Relaxed structures from a DFT study of the etch step HCl(g) → Cl (on 1 Sn) + H (on 1 O) (HCl splitting its H-Cl bond, starting over Sn and O) on bare rutile SnO2(110)

They can include metastable forms, forms that only their symmetry keeps from distorting, and reference structures, such as a clean host or a free molecule. Many lattices were held, and may come from another functional. Learned potentials proposed many of the starting structures, and made any amorphous part.

A slab (1 Cl, 1 H, 96 O and 48 Sn atoms), relaxed in r2SCAN+rVV10 with the first 72 atoms held:
146
Lattice="11.7086 0 0 4.0184 10.9974 0 0 0 27.5" pbc="T T F"
O 7.163 0.916 6
O 9.784 2.749 6
O 12.405 4.582 6
O 3.318 6.415 6
O 5.939 8.248 6
O 8.56 10.081 6
Sn 5.852 0 7.164
Sn 8.473 1.833 7.164
Sn 11.095 3.666 7.164
Sn 13.716 5.498 7.164
Sn 4.628 7.331 7.164
Sn 7.25 9.164 7.164
O 9.682 0.104 7.285
O 4.644 1.728 7.286
O 12.303 1.937 7.285
O 7.265 3.561 7.286
O 3.216 3.77 7.285
O 9.886 5.394 7.286
O 5.837 5.603 7.285
O 12.507 7.226 7.286
O 8.458 7.436 7.285
O 3.42 9.059 7.286
O 11.079 9.269 7.285
O 6.041 10.892 7.286
Sn 11.706 0 7.57
Sn 2.619 1.833 7.57
Sn 5.24 3.666 7.57
Sn 7.861 5.498 7.57
Sn 10.482 7.331 7.57
Sn 13.104 9.164 7.57
O 7.163 0.916 8.616
O 9.784 2.749 8.616
O 12.405 4.582 8.616
O 3.318 6.415 8.616
O 5.939 8.248 8.616
O 8.56 10.08 8.616
O 11.706 0 9.556
O 2.619 1.833 9.556
O 5.24 3.666 9.556
O 7.861 5.499 9.556
O 10.482 7.332 9.556
O 13.103 9.165 9.556
Sn 7.163 0.916 10.634
Sn 9.784 2.749 10.634
Sn 12.405 4.582 10.634
Sn 3.317 6.415 10.634
Sn 5.939 8.248 10.634
Sn 8.56 10.081 10.634
O 9.226 0.756 10.745
O 5.099 1.077 10.744
O 11.847 2.589 10.745
O 7.72 2.91 10.744
O 2.76 4.421 10.745
O 10.341 4.743 10.744
O 5.381 6.254 10.745
O 12.962 6.576 10.744
O 8.002 8.087 10.745
O 3.875 8.409 10.744
O 10.623 9.92 10.745
O 6.496 10.242 10.744
Sn 1.308 0.916 10.898
Sn 3.929 2.749 10.898
Sn 6.551 4.582 10.898
Sn 9.172 6.415 10.898
Sn 11.793 8.248 10.898
Sn 14.414 10.081 10.898
O 11.706 0 12.166
O 2.619 1.833 12.166
O 5.24 3.666 12.166
O 7.861 5.498 12.166
O 10.482 7.331 12.166
O 13.104 9.164 12.166
O 7.195 0.923 12.726
O 9.792 2.738 12.749
O 12.388 4.554 12.726
O 3.316 6.424 12.716
O 5.934 8.255 12.722
O 8.552 10.086 12.717
Sn 5.859 0.006 13.968
Sn 13.708 5.495 13.967
Sn 4.628 7.33 13.992
Sn 7.251 9.165 13.993
O 4.687 1.676 14.117
Sn 8.49 1.847 14.056
Sn 11.076 3.655 14.057
O 3.18 3.83 14.133
O 5.794 5.662 14.14
O 12.542 7.169 14.118
O 8.418 7.497 14.14
O 11.036 9.324 14.133
O 9.654 0.152 14.19
Sn 2.63 1.838 14.23
O 12.269 1.98 14.19
O 7.301 3.512 14.153
O 9.92 5.344 14.154
O 3.461 9.008 14.159
Sn 13.096 9.156 14.231
O 6.076 10.837 14.158
Sn 5.242 3.667 14.256
Sn 7.861 5.5 14.258
Sn 10.481 7.331 14.256
Sn 4.019 10.995 14.252
O 7.133 0.906 15.323
O 12.426 4.607 15.322
O 3.309 6.425 15.332
O 5.936 8.252 15.336
O 8.554 10.092 15.332
O 9.777 2.758 15.431
O 2.697 1.818 16.245
O 13.091 9.09 16.246
O 5.224 3.68 16.281
O 7.834 5.54 16.279
O 10.476 7.355 16.281
O 4.057 10.94 16.317
Sn 7.158 0.911 17.307
Sn 12.414 4.587 17.306
Sn 3.314 6.426 17.319
Sn 5.949 8.236 17.318
Sn 8.554 10.09 17.32
O 9.179 0.749 17.45
O 11.873 2.632 17.441
O 7.713 2.834 17.54
Sn 9.784 2.753 17.532
O 10.417 4.726 17.534
Sn 1.362 0.967 17.608
O 5.129 1.019 17.635
O 2.729 4.481 17.604
O 5.331 6.317 17.626
O 13.009 6.53 17.634
O 7.964 8.158 17.628
O 3.92 8.386 17.634
O 10.581 9.972 17.607
Sn 14.351 10.05 17.61
O 6.504 10.193 17.634
Sn 6.558 4.571 17.729
Sn 9.183 6.406 17.73
Sn 3.946 2.765 17.751
Sn 11.775 8.239 17.752
O 11.684 0.036 18.904
O 2.6 1.828 18.883
O 5.235 3.692 18.921
O 7.868 5.492 18.894
O 10.464 7.343 18.922
O 13.116 9.183 18.885
H 11.257 0.648 19.538
Cl 9.943 2.548 19.913
